Relaxed structures from a DFT study of Ta in place of Hf paired with N in place of O at the 180° domain wall on (010) in polar orthorhombic (Pca21) HfO2

They can include metastable forms and reference structures, such as a clean host or a free molecule. Learned potentials proposed many of the starting structures, and made any amorphous part.

The defect with the wall at one place (Hf55NO111Ta), relaxed in r2SCAN+rVV10:
168
Lattice="5.0433 5.2312 0 -5.0433 5.2312 0 0.0001 0.0002 35.0619" pbc="T T T"
O -1.268 1.371 0.229
O -3.79 6.483 0.228
O 1.253 6.483 0.229
O -1.268 6.603 0.229
Hf 0.03 2.799 1.154
Hf -2.491 5.054 1.154
Hf 2.552 5.054 1.154
Hf 0.03 8.03 1.154
O -3.14 3.284 2.113
O 1.903 3.284 2.113
O -0.619 4.568 2.113
O -0.619 9.799 2.113
O -0.61 1.95 2.887
O -3.132 5.901 2.886
O 1.911 5.901 2.887
O -0.61 7.182 2.887
Hf 0.047 0.178 3.842
Hf 0.047 5.409 3.842
Hf -2.475 7.673 3.842
Hf 2.568 7.673 3.842
O -1.218 3.855 4.792
O -3.74 3.994 4.792
O 1.304 3.994 4.792
O -1.218 9.086 4.792
O 1.305 1.379 5.219
O -1.217 6.47 5.219
O 3.826 6.47 5.219
O 1.305 6.61 5.22
Hf 0.045 2.792 6.166
Hf -2.477 5.056 6.166
Hf 2.566 5.056 6.166
Hf 0.045 8.023 6.166
O -3.135 3.284 7.125
O 1.908 3.284 7.125
O -0.614 4.563 7.125
O -0.614 9.794 7.125
O -0.623 1.95 7.899
O -3.145 5.896 7.899
O 1.898 5.896 7.899
O -0.623 7.181 7.899
Hf 0.024 0.179 8.854
Hf 0.024 5.411 8.854
Hf -2.498 7.666 8.854
Hf 2.545 7.666 8.854
O 1.246 3.862 9.782
O -1.276 3.982 9.782
O 3.768 3.982 9.783
O 1.246 9.094 9.782
O 1.275 1.366 10.236
O -1.247 6.478 10.236
O 3.796 6.478 10.236
O 1.275 6.597 10.236
Hf -0.025 2.793 11.161
Hf -2.546 5.049 11.16
Hf 2.496 5.049 11.161
Hf -0.025 8.024 11.161
O -1.897 3.28 12.122
O 3.146 3.28 12.122
O 0.624 4.562 12.121
O 0.625 9.792 12.122
O 0.612 1.943 12.891
O -1.91 5.897 12.892
O 3.133 5.897 12.892
O 0.611 7.175 12.892
Hf -0.05 0.171 13.848
Hf -0.051 5.402 13.849
Hf -2.572 7.668 13.848
Hf 2.471 7.671 13.848
O 1.212 3.843 14.803
O -1.31 3.995 14.807
O 3.735 3.994 14.807
O 1.211 9.076 14.809
O -1.31 1.382 15.22
O -3.832 6.455 15.223
O 1.211 6.459 15.224
O -1.31 6.613 15.223
Hf -0.048 2.781 16.177
Hf -2.569 5.056 16.181
Hf 2.473 5.056 16.174
Hf -0.049 8.014 16.177
O -1.881 3.298 17.16
O 3.158 3.299 17.162
O 0.637 4.54 17.153
O 0.644 9.764 17.171
O 0.638 1.919 17.882
O -1.889 5.912 17.888
O 3.15 5.916 17.878
O 0.626 7.159 17.89
Hf -0.062 0.168 18.866
Hf -0.049 5.39 18.86
Hf -2.58 7.674 18.863
Hf 2.454 7.679 18.861
O 1.188 3.818 19.819
O -1.322 4.012 19.828
O 3.727 4.006 19.832
O 1.199 9.068 19.875
O -1.322 1.406 20.2
O 1.2 6.443 20.234
O -1.315 6.615 20.231
O -3.847 6.44 20.251
Hf -0.069 2.778 21.193
Hf -2.555 5.068 21.202
Hf 2.472 5.061 21.214
Hf -0.064 7.991 21.201
O -1.885 3.32 22.173
O 3.148 3.265 22.158
O 0.639 4.525 22.179
O 0.637 9.777 22.267
O 0.672 1.912 22.905
O -1.847 5.918 22.894
N 3.266 5.914 22.914
O 0.648 7.163 22.899
Ta -0.138 0.236 23.787
Hf -0.02 5.403 23.883
Hf -2.543 7.668 23.882
Hf 2.489 7.678 23.886
O 1.256 3.838 24.843
O -1.278 4.011 24.84
O 3.803 4.035 24.823
O 1.234 9.068 24.861
O -3.862 6.431 25.195
O -1.284 1.399 25.285
O 1.226 6.456 25.255
O -1.305 6.632 25.25
Hf -0.023 2.802 26.215
Hf -2.575 5.061 26.191
Hf 2.506 5.071 26.213
Hf -0.017 8.028 26.206
O -1.859 3.314 27.189
O 3.177 3.309 27.17
O 0.668 4.556 27.189
O 0.657 9.779 27.203
O 0.667 1.93 27.906
O -1.867 5.923 27.907
O 3.178 5.923 27.924
O 0.66 7.169 27.919
Hf -0.026 0.178 28.901
Hf -0.031 5.41 28.889
Hf -2.545 7.679 28.885
Hf 2.493 7.684 28.894
O 1.233 3.851 29.847
O 3.755 4.004 29.847
O -1.289 4.008 29.852
O 1.233 9.083 29.856
O -1.29 1.39 30.27
O -3.811 6.473 30.265
O 1.229 6.47 30.268
O -1.292 6.62 30.265
Hf -0.031 2.798 31.221
Hf -2.554 5.063 31.222
Hf 2.488 5.061 31.219
Hf -0.033 8.025 31.222
O -1.893 3.291 32.182
O 3.148 3.289 32.18
O 0.628 4.568 32.181
O 0.626 9.8 32.181
O 0.636 1.954 32.951
O -1.884 5.904 32.951
O 3.156 5.902 32.951
O 0.635 7.186 32.953
Hf -0.016 0.184 33.908
Hf -0.015 5.415 33.909
Hf -2.537 7.672 33.908
Hf 2.507 7.671 33.908
O -1.239 3.869 34.837
O -3.761 3.986 34.837
O 1.283 3.986 34.838
O -1.239 9.1 34.837

The defect with the wall at one place (Hf55NO111Ta), relaxed in r2SCAN+rVV10:
168
Lattice="5.0433 5.2312 0 -5.0433 5.2312 0 0.0001 0.0002 35.0619" pbc="T T T"
O -1.212 1.364 0.225
O -3.733 6.476 0.225
O 1.31 6.476 0.225
O -1.212 6.595 0.225
Hf 0.088 2.792 1.153
Hf -2.433 5.047 1.152
Hf 2.61 5.048 1.153
Hf 0.089 8.023 1.153
O -3.082 3.278 2.112
O 1.961 3.278 2.111
O -0.561 4.56 2.111
O -0.561 9.791 2.111
O -0.549 1.941 2.881
O -3.071 5.896 2.88
O 1.974 5.894 2.882
O -0.548 7.171 2.881
Hf 0.114 0.169 3.839
Hf 0.114 5.398 3.841
Hf -2.407 7.667 3.838
Hf 2.635 7.668 3.841
O -1.148 3.841 4.795
O -3.67 3.995 4.796
O 1.374 3.99 4.798
O -1.146 9.073 4.797
O -1.148 1.223 5.215
O -1.15 6.455 5.21
O -3.67 6.611 5.211
O 1.372 6.61 5.211
Hf 0.113 2.778 6.171
Hf 2.635 5.049 6.169
Hf -2.412 5.058 6.171
Hf 0.111 8.012 6.168
O -3.096 3.296 7.145
O -0.577 4.535 7.142
O 1.948 3.294 7.156
O -0.578 9.764 7.162
O -0.566 1.921 7.884
O -3.093 5.913 7.879
O 1.958 5.91 7.867
O -0.574 7.151 7.869
Hf 0.119 5.391 8.843
Hf 2.647 7.676 8.843
Hf 0.117 0.159 8.868
Hf -2.391 7.675 8.866
O -1.144 3.837 9.815
O -3.653 4.01 9.816
O 1.37 3.999 9.822
O -1.113 9.042 9.864
O -1.132 6.428 10.218
O -3.658 6.616 10.226
O 1.378 6.631 10.178
O -1.134 1.221 10.253
Hf 0.12 2.788 11.175
Hf -2.415 5.058 11.191
Hf 2.611 5.082 11.219
Hf 0.146 7.971 11.195
O -3.094 3.32 12.149
O 1.951 3.266 12.148
O -0.621 4.496 12.192
O -0.511 9.796 12.247
O -0.494 1.899 12.945
O -3.2 5.883 12.918
N 1.913 5.938 12.88
O -0.683 7.154 12.857
Hf 0.145 5.434 13.825
Hf 2.608 7.63 13.83
Ta 0.07 0.176 13.871
Hf -2.457 7.677 13.87
O 1.343 3.992 14.846
O -3.745 4.057 14.787
O -1.161 9.119 14.778
O -1.192 3.817 14.875
O 3.915 6.4 15.2
O -1.176 6.497 15.243
O -3.724 6.596 15.22
O 1.369 6.654 15.299
Hf 0.083 2.803 16.196
Hf -2.418 5.063 16.181
Hf 2.591 5.068 16.202
Hf 0.074 8.032 16.203
O -3.134 3.324 17.168
O 1.93 3.302 17.167
O -0.593 4.557 17.188
O -0.618 9.781 17.173
O -0.619 1.929 17.887
O -3.121 5.929 17.893
O 1.925 5.919 17.916
O -0.591 7.173 17.912
Hf 0.086 0.179 18.874
Hf 0.085 5.411 18.893
Hf -2.434 7.679 18.883
Hf 2.6 7.685 18.876
O -1.176 3.85 19.838
O -3.697 4.009 19.836
O 1.348 4.005 19.837
O -1.173 9.085 19.838
O -1.172 1.241 20.248
O -1.176 6.472 20.259
O -3.696 6.619 20.25
O 1.349 6.623 20.26
Hf 0.09 2.795 21.21
Hf -2.433 5.061 21.211
Hf 2.614 5.064 21.209
Hf 0.09 8.03 21.212
O -3.092 3.291 22.17
O 1.954 3.29 22.167
O -0.57 4.568 22.167
O -0.569 9.801 22.169
O -0.579 1.953 22.938
O -3.102 5.905 22.938
O 1.944 5.903 22.939
O -0.578 7.185 22.94
Hf 0.073 0.184 23.9
Hf 0.073 5.415 23.898
Hf -2.449 7.672 23.898
Hf 2.594 7.671 23.899
O 1.297 3.868 24.825
O -1.225 3.986 24.825
O 3.819 3.986 24.826
O 1.297 9.099 24.825
O -1.196 1.252 25.278
O -1.196 6.483 25.278
O -3.717 6.602 25.278
O 1.326 6.602 25.278
Hf 0.029 2.799 26.207
Hf -2.493 5.054 26.206
Hf 2.55 5.054 26.207
Hf 0.028 8.03 26.207
O -1.844 3.283 27.163
O -4.366 4.568 27.163
O 0.678 4.568 27.163
O -1.845 8.514 27.163
O 0.67 1.949 27.937
O -1.851 5.9 27.937
O 3.192 5.9 27.937
O 0.67 7.181 27.937
Hf 0.014 0.177 28.895
Hf 0.014 5.408 28.895
Hf -2.508 7.672 28.895
Hf 2.535 7.672 28.895
O 1.278 3.854 29.842
O -1.244 3.993 29.843
O 3.8 3.993 29.843
O 1.278 9.085 29.842
O -1.243 1.378 30.27
O -3.765 6.469 30.27
O 1.279 6.469 30.27
O -1.243 6.609 30.27
Hf 0.016 2.791 31.22
Hf -2.506 5.055 31.219
Hf 2.538 5.055 31.219
Hf 0.016 8.022 31.22
O -1.847 3.283 32.176
O -4.367 4.562 32.176
O 0.676 4.562 32.176
O -1.846 8.514 32.176
O 0.686 1.949 32.949
O -1.835 5.895 32.949
O 3.208 5.895 32.949
O 0.686 7.18 32.949
Hf 0.039 0.178 33.908
Hf 0.039 5.409 33.908
Hf -2.483 7.664 33.908
Hf 2.561 7.664 33.907
O -1.182 3.86 34.833
O -3.704 3.98 34.834
O 1.339 3.981 34.834
O -1.182 9.092 34.833

The defect with the wall at one place (Hf55NO111Ta), relaxed in r2SCAN+rVV10:
168
Lattice="5.0433 5.2312 0 -5.0433 5.2312 0 0.0001 0.0002 35.0619" pbc="T T T"
O -1.274 1.368 0.229
O -3.796 6.48 0.228
O 1.248 6.479 0.228
O -1.274 6.599 0.229
Hf 0.024 2.795 1.154
Hf -2.497 5.051 1.154
Hf 2.546 5.051 1.154
Hf 0.024 8.027 1.154
O -3.146 3.281 2.113
O 1.897 3.281 2.113
O -0.625 4.565 2.113
O -0.625 9.796 2.113
O -0.616 1.947 2.887
O -3.138 5.897 2.886
O 1.905 5.897 2.886
O -0.616 7.178 2.887
Hf 0.041 0.174 3.842
Hf 0.041 5.405 3.842
Hf -2.481 7.67 3.842
Hf 2.562 7.669 3.842
O -1.224 3.852 4.792
O -3.746 3.991 4.792
O 1.298 3.991 4.792
O -1.224 9.083 4.792
O 1.299 1.375 5.219
O -1.223 6.467 5.219
O 3.82 6.467 5.219
O 1.299 6.607 5.22
Hf 0.039 2.788 6.166
Hf -2.482 5.053 6.165
Hf 2.56 5.053 6.167
Hf 0.039 8.019 6.166
O -3.142 3.281 7.125
O 1.903 3.28 7.124
O -0.62 4.56 7.125
O -0.62 9.791 7.125
O -0.629 1.947 7.898
O -3.151 5.893 7.898
O 1.893 5.893 7.899
O -0.628 7.178 7.899
Hf 0.019 0.176 8.854
Hf 0.018 5.407 8.855
Hf -2.503 7.661 8.854
Hf 2.54 7.664 8.854
O 1.24 3.857 9.78
O -1.281 3.979 9.783
O 3.763 3.978 9.784
O 1.24 9.091 9.785
O 1.27 1.361 10.236
O -1.252 6.475 10.236
O 3.792 6.475 10.233
O 1.269 6.595 10.237
Hf -0.029 2.788 11.161
Hf -2.55 5.047 11.164
Hf 2.491 5.047 11.158
Hf -0.031 8.022 11.161
O -1.898 3.278 12.124
O 3.141 3.279 12.125
O 0.62 4.559 12.116
O 0.627 9.782 12.134
O 0.614 1.935 12.888
O -1.914 5.895 12.893
O 3.125 5.898 12.884
O 0.602 7.175 12.896
Hf -0.049 5.393 13.845
Hf -2.58 7.67 13.848
Hf 2.454 7.673 13.847
Hf -0.062 0.171 13.851
O 1.192 3.825 14.797
O -1.319 4.004 14.806
O 3.729 3.998 14.81
O 1.201 9.074 14.853
O -1.318 1.4 15.188
O -3.843 6.445 15.239
O 1.204 6.447 15.221
O -1.311 6.61 15.219
Hf -0.065 2.779 16.173
Hf -2.552 5.066 16.183
Hf 2.476 5.06 16.195
Hf -0.061 7.992 16.182
O -1.896 8.494 17.137
O -1.885 3.317 17.153
O 0.639 4.526 17.159
O 0.637 9.777 17.247
O 0.669 1.913 17.888
O -1.85 5.915 17.878
N 3.263 5.91 17.898
O 0.644 7.165 17.883
Ta -0.139 0.236 18.768
Hf -0.02 5.402 18.865
Hf -2.543 7.667 18.864
Hf 2.489 7.677 18.868
O 1.256 3.837 19.825
O -1.278 4.01 19.821
O 3.803 4.034 19.805
O 1.234 9.068 19.842
O -3.862 6.431 20.177
O 1.226 6.455 20.236
O -1.305 6.631 20.232
O -1.284 1.398 20.266
Hf -0.023 2.801 21.197
Hf -2.575 5.061 21.172
Hf 2.506 5.07 21.194
Hf -0.016 8.027 21.187
O -1.857 3.314 22.172
O 3.18 3.31 22.154
O 0.67 4.553 22.172
O 0.66 9.776 22.186
O 0.668 1.928 22.886
O -1.866 5.924 22.887
O 3.178 5.923 22.904
O 0.661 7.167 22.899
Hf -0.028 0.176 23.882
Hf -0.033 5.409 23.87
Hf -2.547 7.679 23.867
Hf 2.491 7.684 23.875
O 1.23 3.845 24.835
O -1.292 4.011 24.839
O 3.752 4.008 24.835
O 1.23 9.078 24.844
O -1.292 1.396 25.248
O -3.813 6.465 25.244
O 1.227 6.462 25.247
O -1.294 6.626 25.243
Hf -0.03 2.793 26.206
Hf -2.553 5.065 26.207
Hf 2.489 5.064 26.204
Hf -0.032 8.021 26.208
O -1.868 3.307 27.187
O 3.173 3.305 27.185
O 0.653 4.551 27.186
O 0.651 9.783 27.186
O 0.652 1.934 27.915
O -1.868 5.922 27.915
O 3.172 5.92 27.915
O 0.651 7.166 27.917
Hf -0.034 0.176 28.892
Hf -0.033 5.406 28.893
Hf -2.555 7.679 28.892
Hf 2.489 7.679 28.892
O 1.226 3.849 29.85
O 3.748 4.004 29.85
O 1.227 9.081 29.85
O -1.295 4.004 29.851
O -1.297 1.386 30.267
O -3.819 6.468 30.267
O 1.225 6.467 30.268
O -1.297 6.617 30.267
Hf -0.039 2.793 31.221
Hf -2.56 5.059 31.22
Hf 2.483 5.059 31.221
Hf -0.038 8.024 31.221
O -1.901 3.287 32.181
O 3.143 3.287 32.181
O 0.622 4.564 32.181
O 0.621 9.796 32.181
O 0.63 1.95 32.951
O -1.892 5.9 32.951
O 3.152 5.9 32.951
O 0.629 7.182 32.951
Hf -0.021 0.181 33.909
Hf -0.021 5.412 33.909
Hf -2.543 7.668 33.908
Hf 2.5 7.668 33.908
O -1.245 3.865 34.837
O -3.767 3.983 34.838
O 1.277 3.983 34.838
O -1.245 9.096 34.837

The defect with the wall at one place (Hf55NO111Ta), relaxed in r2SCAN+rVV10:
168
Lattice="5.0433 5.2312 0 -5.0433 5.2312 0 0.0001 0.0002 35.0619" pbc="T T T"
O -1.274 1.368 0.229
O -3.796 6.48 0.228
O 1.247 6.48 0.228
O -1.274 6.599 0.229
Hf 0.024 2.796 1.154
Hf -2.497 5.052 1.154
Hf 2.546 5.052 1.154
Hf 0.024 8.027 1.155
O -3.148 3.283 2.115
O 1.895 3.283 2.115
O -0.627 4.564 2.115
O -0.627 9.796 2.115
O -0.616 1.947 2.886
O -3.138 5.899 2.885
O 1.905 5.899 2.885
O -0.616 7.178 2.886
Hf 0.043 0.174 3.842
Hf 0.044 5.406 3.842
Hf -2.478 7.672 3.842
Hf 2.565 7.672 3.842
O -1.221 3.849 4.799
O -3.742 3.997 4.798
O 1.301 3.997 4.798
O -1.221 9.08 4.798
O 1.301 1.383 5.217
O -1.221 6.462 5.217
O 3.823 6.462 5.217
O 1.301 6.615 5.216
Hf 0.039 2.786 6.17
Hf -2.483 5.058 6.17
Hf 2.56 5.058 6.17
Hf 0.038 8.017 6.17
O -3.166 3.299 7.149
O 1.879 3.298 7.148
O -0.644 4.545 7.149
O -0.644 9.777 7.148
O -0.643 1.931 7.882
O -3.165 5.913 7.882
O 1.877 5.913 7.882
O -0.644 7.162 7.882
Hf 0.038 0.169 8.857
Hf 0.036 5.402 8.857
Hf -2.485 7.672 8.857
Hf 2.558 7.673 8.856
O -1.226 3.844 9.815
O -3.746 3.998 9.817
O 1.297 3.998 9.812
O -1.224 9.075 9.813
O 1.3 1.379 10.233
O -1.223 6.462 10.232
O 3.82 6.461 10.229
O 1.299 6.613 10.232
Hf 0.039 2.786 11.184
Hf -2.484 5.055 11.187
Hf 2.561 5.054 11.183
Hf 0.037 8.018 11.187
O 1.903 3.28 12.143
O -0.622 4.559 12.141
O -0.625 9.791 12.144
O -3.154 3.29 12.156
O -0.637 1.946 12.908
O -3.155 5.894 12.923
O 1.888 5.896 12.911
O -0.632 7.178 12.917
Hf 0.014 0.176 13.872
Hf 0.024 5.403 13.866
Hf -2.508 7.665 13.877
Hf 2.533 7.664 13.878
O 1.226 3.843 14.789
O -1.286 3.982 14.796
O 3.764 3.979 14.805
O 1.234 9.096 14.847
O 3.787 6.481 15.227
O 1.266 1.352 15.272
O -1.246 6.472 15.251
O 1.266 6.589 15.252
Hf -0.04 2.79 16.171
Hf -2.533 5.056 16.185
Hf 2.5 5.052 16.197
Hf -0.039 8.002 16.184
O -1.898 3.293 17.133
O 0.622 4.544 17.137
O -1.913 8.471 17.117
O 0.618 9.793 17.229
O 0.635 1.926 17.913
O -1.878 5.896 17.903
N 3.234 5.886 17.93
O 0.618 7.178 17.907
Ta -0.146 0.236 18.774
Hf -0.022 5.404 18.868
Hf -2.546 7.661 18.866
Hf 2.486 7.673 18.872
O 1.255 3.842 19.82
O -1.278 4.001 19.817
O 3.802 4.021 19.806
O 1.23 9.075 19.835
O -3.86 6.435 20.185
O 1.228 6.46 20.244
O -1.303 6.625 20.237
O -1.282 1.392 20.274
Hf -0.021 2.8 21.197
Hf -2.574 5.058 21.172
Hf 2.506 5.067 21.194
Hf -0.016 8.027 21.187
O -1.861 3.311 22.169
O 3.176 3.307 22.154
O 0.667 4.553 22.17
O 0.658 9.776 22.184
O 0.663 1.929 22.89
O -1.871 5.92 22.889
O 3.174 5.919 22.906
O 0.656 7.168 22.903
Hf -0.03 0.175 23.882
Hf -0.035 5.408 23.871
Hf -2.549 7.677 23.868
Hf 2.489 7.682 23.874
O 1.229 3.845 24.834
O -1.293 4.009 24.839
O 3.751 4.006 24.835
O 1.229 9.077 24.843
O -1.294 1.394 25.248
O -3.814 6.464 25.245
O 1.226 6.461 25.248
O -1.295 6.624 25.244
Hf -0.031 2.792 26.206
Hf -2.554 5.064 26.207
Hf 2.488 5.063 26.204
Hf -0.033 8.02 26.207
O -1.869 3.305 27.187
O 3.172 3.304 27.185
O 0.652 4.55 27.186
O 0.65 9.781 27.186
O 0.651 1.933 27.915
O -1.87 5.92 27.915
O 3.171 5.919 27.915
O 0.65 7.165 27.917
Hf -0.035 0.175 28.892
Hf -0.033 5.406 28.893
Hf -2.555 7.678 28.892
Hf 2.488 7.678 28.892
O 1.226 3.849 29.85
O 3.748 4.003 29.85
O 1.226 9.08 29.85
O -1.295 4.003 29.851
O -1.298 1.385 30.267
O -3.819 6.467 30.267
O 1.224 6.467 30.268
O -1.298 6.616 30.267
Hf -0.039 2.792 31.221
Hf -2.561 5.059 31.221
Hf 2.483 5.059 31.221
Hf -0.039 8.024 31.221
O -1.901 3.287 32.181
O 3.143 3.287 32.181
O 0.621 4.564 32.181
O 0.621 9.796 32.181
O 0.629 1.95 32.951
O -1.892 5.9 32.951
O 3.151 5.9 32.951
O 0.629 7.182 32.951
Hf -0.021 0.181 33.909
Hf -0.021 5.412 33.909
Hf -2.543 7.668 33.908
Hf 2.5 7.669 33.908
O -1.245 3.865 34.838
O -3.767 3.984 34.838
O 1.277 3.983 34.838
O -1.245 9.097 34.838

The defect with the wall at one place (Hf55NO111Ta), relaxed in r2SCAN+rVV10:
168
Lattice="5.0433 5.2312 0 -5.0433 5.2312 0 0.0001 0.0002 35.0619" pbc="T T T"
O -1.219 1.367 0.222
O -3.741 6.479 0.221
O 1.303 6.479 0.221
O -1.219 6.598 0.222
Hf -2.442 5.05 1.15
Hf 2.602 5.05 1.15
Hf 0.08 2.794 1.15
Hf 0.08 8.025 1.15
O -3.091 3.281 2.109
O 1.952 3.281 2.109
O -0.57 4.562 2.109
O -0.57 9.794 2.109
O -0.558 1.944 2.879
O -3.08 5.899 2.879
O 1.963 5.899 2.879
O -0.558 7.175 2.879
Hf 0.104 0.171 3.838
Hf 0.104 5.403 3.838
Hf -2.417 7.67 3.838
Hf 2.626 7.67 3.838
O -1.157 3.845 4.794
O -3.679 3.995 4.794
O 1.364 3.995 4.794
O -1.157 9.076 4.794
O -1.159 1.227 5.211
O -1.159 6.458 5.21
O -3.68 6.613 5.21
O 1.363 6.613 5.211
Hf 0.102 2.784 6.168
Hf -2.419 5.056 6.167
Hf 2.624 5.056 6.168
Hf 0.103 8.015 6.168
O -3.103 3.297 7.147
O 1.94 3.297 7.146
O -0.581 4.542 7.146
O -0.582 9.772 7.147
O -0.579 1.925 7.875
O -3.101 5.913 7.874
O 1.944 5.911 7.876
O -0.578 7.156 7.875
Hf 0.108 0.167 8.854
Hf 0.107 5.395 8.855
Hf -2.414 7.671 8.853
Hf 2.629 7.672 8.855
O -1.151 3.835 9.816
O -3.674 4.002 9.818
O 1.37 3.998 9.818
O -1.15 9.067 9.818
O -1.15 1.22 10.227
O -1.152 6.452 10.222
O -3.673 6.616 10.223
O 1.369 6.615 10.224
Hf 0.111 2.779 11.19
Hf -2.415 5.059 11.19
Hf 2.632 5.051 11.187
Hf 0.109 8.012 11.186
O -3.098 3.296 12.163
O 1.944 3.295 12.173
O -0.578 4.539 12.159
O -0.581 9.766 12.178
O -0.576 1.922 12.901
O -3.101 5.916 12.895
O 1.951 5.91 12.888
O -0.579 7.154 12.889
Hf 0.106 0.163 13.884
Hf 0.11 5.393 13.862
Hf -2.401 7.677 13.885
Hf 2.636 7.674 13.864
O -1.152 3.844 14.822
O -3.664 4.005 14.823
O 1.361 3.996 14.835
O -1.124 9.053 14.876
O -1.14 6.44 15.239
O -3.667 6.609 15.244
O 1.37 6.622 15.209
O -1.142 1.23 15.276
Hf 0.117 2.794 16.187
Hf -2.418 5.053 16.2
Hf 2.606 5.082 16.243
Hf 0.14 7.984 16.204
O 1.974 3.249 17.141
O -3.059 3.293 17.129
O -0.591 4.521 17.177
O -0.484 9.813 17.239
O -3.185 5.864 17.947
N 1.946 5.908 17.944
O -0.654 7.174 17.894
O -0.483 1.916 17.98
Hf 0.119 5.442 18.846
Ta 0.04 0.19 18.888
Hf 2.584 7.635 18.852
Hf -2.477 7.652 18.877
O 1.245 9.15 19.739
O 1.306 3.842 19.838
O -1.217 3.991 19.834
O 3.832 4.029 19.774
O -1.164 1.218 20.24
O 1.282 1.329 20.233
O -1.209 6.518 20.258
O 1.334 6.652 20.335
Hf 0.014 2.814 21.187
Hf -2.482 5.056 21.168
Hf 2.527 5.063 21.18
Hf 0.019 8.045 21.195
O -1.857 3.281 22.141
O -4.357 4.567 22.139
O -1.857 8.526 22.128
O 0.671 4.573 22.154
O 0.669 1.95 22.907
O -1.858 5.905 22.904
O 3.185 5.91 22.903
O 0.641 7.198 22.936
Hf 0.004 0.181 23.865
Hf -0.001 5.415 23.878
Hf -2.519 7.676 23.865
Hf 2.518 7.678 23.874
O 1.266 3.852 24.826
O -1.259 4.002 24.825
O 3.787 4.002 24.819
O 1.265 9.088 24.829
O -1.255 1.388 25.239
O -3.777 6.467 25.239
O 1.268 6.467 25.249
O -1.259 6.62 25.245
Hf 0.007 2.791 26.199
Hf -2.517 5.064 26.201
Hf 2.53 5.061 26.198
Hf 0.006 8.023 26.2
O -1.833 3.303 27.175
O -4.356 4.551 27.176
O 0.689 4.55 27.176
O -1.832 8.534 27.175
O 0.691 1.934 27.907
O -1.832 5.918 27.91
O 3.212 5.919 27.908
O 0.688 7.167 27.91
Hf 0.009 0.175 28.887
Hf 0.009 5.406 28.886
Hf -2.512 7.677 28.887
Hf 2.53 7.678 28.886
O 1.27 3.849 29.842
O -1.251 4.002 29.842
O 3.792 4.002 29.842
O 1.27 9.081 29.842
O -1.252 1.385 30.259
O -3.773 6.467 30.259
O 1.27 6.466 30.259
O -1.252 6.616 30.26
Hf 0.008 2.792 31.216
Hf -2.514 5.059 31.215
Hf 2.529 5.059 31.216
Hf 0.008 8.023 31.216
O -1.852 3.286 32.173
O -4.373 4.563 32.174
O 0.67 4.563 32.174
O -1.852 8.517 32.173
O 0.682 1.949 32.944
O -1.84 5.899 32.944
O 3.204 5.899 32.944
O 0.682 7.181 32.944
Hf 0.032 0.18 33.904
Hf 0.032 5.411 33.904
Hf -2.489 7.667 33.904
Hf 2.554 7.667 33.904
O -1.19 3.863 34.831
O -3.712 3.983 34.831
O 1.332 3.983 34.831
O -1.19 9.095 34.831
